Relaxed structures from a DFT study of P on Si's site next to interstitial H in Si3N4 (P63/m)

They can include metastable forms, forms that only their symmetry keeps from distorting, and reference structures, such as a clean host or a free molecule. Many lattices were held, and may come from another functional. Learned potentials proposed many of the starting structures, and made any amorphous part.

A supercell with the defect (1 H, 48 N, 1 P and 35 Si atoms), relaxed in r2SCAN:
85
Lattice="3.8027 -6.5865 -5.8122 3.8027 6.5865 -5.8122 7.6055 0 5.8122" pbc="T T T"
N 6.219 -1.969 -9.451
N 9.982 -0.193 -9.449
N 6.587 2.168 -9.435
Si 5.393 -1.523 -7.991
Si 10.04 -1.157 -8.009
Si 7.393 2.674 -7.977
Si 7.811 -2.65 -6.539
N 6.231 -1.95 -6.527
N 10.004 -0.212 -6.548
Si 5.168 1.137 -6.541
Si 9.806 1.51 -6.537
N 6.588 2.112 -6.548
N 5.166 -4.611 -5.085
Si 3.581 -3.911 -5.081
N 3.819 -2.201 -5.068
N 8.622 -2.164 -5.087
N 11.411 -2.193 -5.1
Si 5.402 -1.516 -5.056
Si 13.006 -1.524 -5.115
Si 10.031 -1.154 -5.092
N 5.183 0.2 -5.077
N 12.819 0.203 -5.094
N 8.973 1.96 -5.086
Si 7.366 2.616 -5.086
N 7.442 4.307 -5.087
N 4.77 4.425 -5.085
Si 6.18 5.433 -5.085
Si 5.996 -5.06 -3.633
N 7.579 -4.365 -3.648
N 10.385 -4.396 -3.637
Si 7.815 -2.651 -3.631
N 6.244 -1.929 -3.584
N 2.387 -0.218 -3.625
N 10 -0.211 -3.634
Si 5.163 1.146 -3.623
Si 12.791 1.141 -3.632
Si 9.808 1.512 -3.637
N 6.584 2.122 -3.621
N 3.791 2.194 -3.626
N 11.402 2.181 -3.63
Si 3.997 3.911 -3.632
Si 9.221 5.105 -2.262
N 5.183 -4.601 -2.173
Si 11.193 -3.91 -2.18
N 8.675 -2.219 -2.194
N 11.415 -2.2 -2.169
Si 2.452 -1.161 -2.159
Si 10.042 -1.158 -2.181
N 5.168 0.226 -2.154
N 12.794 0.193 -2.185
N 8.986 1.977 -2.185
Si 7.399 2.681 -2.196
N 4.826 4.409 -2.184
N 7.633 4.397 -2.227
N 3.842 -2.197 -2.138
Si 5.421 -1.481 -2.098
N 10.036 4.635 -0.781
Si 8.985 -5.437 -0.732
N 7.595 -4.402 -0.736
N 10.386 -4.415 -0.728
Si 7.877 -2.712 -0.739
N 6.381 -1.804 -0.663
N 2.377 -0.196 -0.722
N 9.988 -0.213 -0.723
Si 5.152 1.211 -0.737
Si 2.192 1.524 -0.726
Si 9.811 1.518 -0.725
N 3.775 2.222 -0.718
N 6.582 2.198 -0.739
N 11.401 2.189 -0.727
Si 11.613 3.907 -0.733
N 8.713 -2.28 0.727
H 4.578 -1.923 0.72
Si 10.049 -1.161 0.732
P 6.645 -0.715 0.727
N 5.201 0.241 0.724
N 8.989 1.992 0.725
Si 7.397 2.679 0.72
N 6.385 -1.806 2.119
Si 7.884 -2.715 2.197
Si 5.153 1.21 2.183
Si 9.807 1.513 2.179
N 5.191 0.233 3.61
N 8.97 1.969 3.629
N 8.69 -2.231 3.652

A supercell with the defect (1 H, 48 N, 1 P and 35 Si atoms), relaxed in HSE06:
85
Lattice="3.8027 -6.5865 -5.8122 3.8027 6.5865 -5.8122 7.6055 0 5.8122" pbc="T T T"
N 6.219 -1.97 -9.452
N 9.982 -0.193 -9.45
N 6.584 2.17 -9.436
Si 5.394 -1.525 -7.992
Si 10.042 -1.157 -8.011
Si 7.391 2.676 -7.978
Si 7.812 -2.651 -6.538
N 6.231 -1.951 -6.527
N 10.005 -0.213 -6.55
Si 5.166 1.136 -6.54
Si 9.805 1.51 -6.536
N 6.585 2.113 -6.549
N 5.164 -4.61 -5.084
Si 3.579 -3.91 -5.081
N 3.819 -2.2 -5.068
N 8.622 -2.165 -5.086
N 11.411 -2.194 -5.102
Si 5.403 -1.517 -5.056
Si 13.006 -1.525 -5.116
Si 10.032 -1.155 -5.093
N 5.184 0.199 -5.076
N 12.818 0.202 -5.093
N 8.97 1.958 -5.086
Si 7.363 2.616 -5.087
N 7.44 4.307 -5.088
N 4.769 4.424 -5.085
Si 6.178 5.432 -5.086
Si 5.995 -5.06 -3.632
N 7.579 -4.366 -3.648
N 10.385 -4.397 -3.637
Si 7.816 -2.652 -3.63
N 6.244 -1.93 -3.584
N 2.389 -0.217 -3.625
N 10.001 -0.211 -3.636
Si 5.162 1.145 -3.622
Si 12.788 1.142 -3.632
Si 9.808 1.512 -3.638
N 6.581 2.124 -3.621
N 3.79 2.193 -3.624
N 11.4 2.183 -3.629
Si 3.997 3.909 -3.632
Si 9.223 5.105 -2.263
N 5.181 -4.602 -2.172
Si 11.191 -3.91 -2.18
N 8.676 -2.218 -2.193
N 11.415 -2.2 -2.17
Si 2.454 -1.161 -2.159
Si 10.044 -1.158 -2.183
N 5.17 0.226 -2.153
N 12.794 0.193 -2.184
N 8.985 1.976 -2.184
Si 7.398 2.682 -2.197
N 4.827 4.409 -2.184
N 7.635 4.398 -2.231
N 3.844 -2.196 -2.136
Si 5.423 -1.482 -2.097
N 10.035 4.633 -0.782
Si 8.982 -5.436 -0.731
N 7.593 -4.4 -0.736
N 10.383 -4.414 -0.728
Si 7.878 -2.711 -0.739
N 6.385 -1.798 -0.661
N 2.378 -0.195 -0.722
N 9.99 -0.213 -0.724
Si 5.152 1.21 -0.736
Si 2.191 1.525 -0.725
Si 9.811 1.518 -0.725
N 3.776 2.221 -0.717
N 6.582 2.197 -0.74
N 11.401 2.188 -0.727
Si 11.614 3.906 -0.732
N 8.712 -2.276 0.727
H 4.575 -1.924 0.715
Si 10.05 -1.159 0.732
P 6.648 -0.717 0.728
N 5.208 0.241 0.725
N 8.988 1.99 0.726
Si 7.397 2.678 0.719
N 6.389 -1.799 2.118
Si 7.886 -2.713 2.198
Si 5.153 1.209 2.184
Si 9.806 1.514 2.18
N 5.192 0.234 3.612
N 8.97 1.969 3.63
N 8.691 -2.23 3.653

A supercell with the defect (1 H, 48 N, 1 P and 35 Si atoms), relaxed in PBEsol:
85
Lattice="3.8027 -6.5865 -5.8122 3.8027 6.5865 -5.8122 7.6055 0 5.8122" pbc="T T T"
N 6.232 -1.979 -9.453
N 9.989 -0.181 -9.448
N 6.569 2.165 -9.435
Si 5.4 -1.54 -7.992
Si 10.052 -1.146 -8.009
Si 7.373 2.678 -7.977
Si 7.827 -2.654 -6.539
N 6.24 -1.96 -6.527
N 10.008 -0.202 -6.548
Si 5.157 1.123 -6.54
Si 9.796 1.521 -6.537
N 6.574 2.11 -6.546
N 5.153 -4.6 -5.085
Si 3.561 -3.91 -5.081
N 3.815 -2.201 -5.069
N 8.636 -2.165 -5.087
N 11.411 -2.197 -5.099
Si 5.407 -1.533 -5.055
Si 13.013 -1.541 -5.116
Si 10.041 -1.145 -5.091
N 5.175 0.185 -5.077
N 12.809 0.188 -5.094
N 8.961 1.965 -5.086
Si 7.353 2.624 -5.086
N 7.47 4.315 -5.088
N 4.796 4.424 -5.085
Si 6.205 5.443 -5.086
N 7.576 -4.367 -3.651
Si 5.987 -5.047 -3.632
N 10.371 -4.409 -3.638
Si 7.83 -2.656 -3.632
N 6.252 -1.939 -3.583
N 2.387 -0.203 -3.625
N 10.003 -0.2 -3.634
Si 5.153 1.133 -3.624
Si 12.777 1.128 -3.632
Si 9.8 1.523 -3.638
N 6.569 2.122 -3.621
N 3.791 2.194 -3.626
N 11.398 2.182 -3.63
Si 4.018 3.909 -3.633
Si 9.229 5.088 -2.263
N 5.17 -4.59 -2.172
Si 11.173 -3.911 -2.18
N 8.69 -2.222 -2.195
N 11.414 -2.202 -2.169
Si 2.463 -1.147 -2.16
Si 10.051 -1.147 -2.181
N 5.158 0.211 -2.155
N 12.785 0.179 -2.184
N 8.977 1.989 -2.185
Si 7.382 2.682 -2.195
N 4.843 4.409 -2.183
N 7.635 4.395 -2.224
N 3.842 -2.197 -2.14
Si 5.428 -1.497 -2.096
N 10.048 4.626 -0.782
Si 8.969 -5.451 -0.732
N 7.589 -4.402 -0.737
N 10.367 -4.42 -0.728
Si 7.888 -2.714 -0.741
N 6.389 -1.806 -0.658
N 2.383 -0.183 -0.722
N 9.987 -0.2 -0.724
Si 5.14 1.192 -0.734
Si 2.184 1.538 -0.725
Si 9.805 1.533 -0.727
N 3.774 2.221 -0.717
N 6.568 2.187 -0.738
N 11.402 2.189 -0.727
Si 11.633 3.905 -0.731
N 8.72 -2.271 0.727
H 4.628 -1.931 0.71
Si 10.056 -1.146 0.732
P 6.668 -0.712 0.727
N 5.19 0.215 0.724
N 8.981 2.004 0.724
Si 7.381 2.676 0.72
N 6.394 -1.806 2.116
Si 7.896 -2.716 2.199
Si 5.139 1.191 2.181
Si 9.801 1.53 2.179
N 5.18 0.218 3.611
N 8.96 1.981 3.629
N 8.708 -2.232 3.653

A supercell with the defect (1 H, 48 N, 1 P and 35 Si atoms), relaxed in RPBE:
85
Lattice="3.8027 -6.5865 -5.8122 3.8027 6.5865 -5.8122 7.6055 0 5.8122" pbc="T T T"
N 6.232 -1.974 -9.452
N 9.985 -0.183 -9.449
N 6.575 2.162 -9.435
Si 5.4 -1.536 -7.992
Si 10.05 -1.147 -8.009
Si 7.377 2.677 -7.977
Si 7.825 -2.651 -6.539
N 6.242 -1.953 -6.527
N 10.004 -0.204 -6.548
Si 5.16 1.125 -6.54
Si 9.796 1.518 -6.537
N 6.579 2.106 -6.546
N 5.153 -4.605 -5.085
Si 3.564 -3.911 -5.081
N 3.818 -2.201 -5.068
N 8.632 -2.162 -5.087
N 11.411 -2.196 -5.1
Si 5.409 -1.529 -5.055
Si 13.013 -1.537 -5.116
Si 10.038 -1.145 -5.092
N 5.178 0.188 -5.077
N 12.814 0.19 -5.094
N 8.963 1.964 -5.086
Si 7.356 2.62 -5.086
N 7.467 4.314 -5.088
N 4.79 4.428 -5.085
Si 6.2 5.442 -5.086
N 7.575 -4.365 -3.65
Si 5.987 -5.05 -3.633
N 10.373 -4.408 -3.638
Si 7.828 -2.653 -3.631
N 6.254 -1.931 -3.583
N 2.384 -0.206 -3.625
N 9.998 -0.202 -3.634
Si 5.155 1.135 -3.624
Si 12.78 1.13 -3.632
Si 9.8 1.521 -3.638
N 6.575 2.117 -3.621
N 3.791 2.195 -3.626
N 11.398 2.181 -3.63
Si 4.015 3.911 -3.632
Si 9.229 5.092 -2.262
N 5.171 -4.594 -2.172
Si 11.176 -3.912 -2.18
N 8.688 -2.22 -2.194
N 11.415 -2.202 -2.169
Si 2.461 -1.15 -2.16
Si 10.049 -1.149 -2.181
N 5.161 0.214 -2.155
N 12.79 0.182 -2.185
N 8.977 1.985 -2.185
Si 7.385 2.681 -2.195
N 4.839 4.412 -2.184
N 7.635 4.395 -2.226
N 3.844 -2.197 -2.139
Si 5.429 -1.494 -2.096
N 10.049 4.631 -0.781
Si 8.973 -5.449 -0.732
N 7.59 -4.402 -0.737
N 10.373 -4.423 -0.728
Si 7.886 -2.714 -0.741
N 6.387 -1.808 -0.659
N 2.378 -0.185 -0.722
N 9.985 -0.202 -0.723
Si 5.141 1.196 -0.734
Si 2.183 1.535 -0.726
Si 9.806 1.53 -0.727
N 3.772 2.222 -0.718
N 6.57 2.187 -0.738
N 11.402 2.19 -0.726
Si 11.63 3.907 -0.731
N 8.722 -2.276 0.727
H 4.612 -1.93 0.713
Si 10.057 -1.148 0.732
P 6.67 -0.707 0.728
N 5.184 0.217 0.724
N 8.981 2 0.724
Si 7.383 2.677 0.72
N 6.392 -1.809 2.117
Si 7.894 -2.715 2.199
Si 5.14 1.194 2.18
Si 9.801 1.526 2.179
N 5.183 0.22 3.611
N 8.96 1.975 3.628
N 8.706 -2.231 3.652
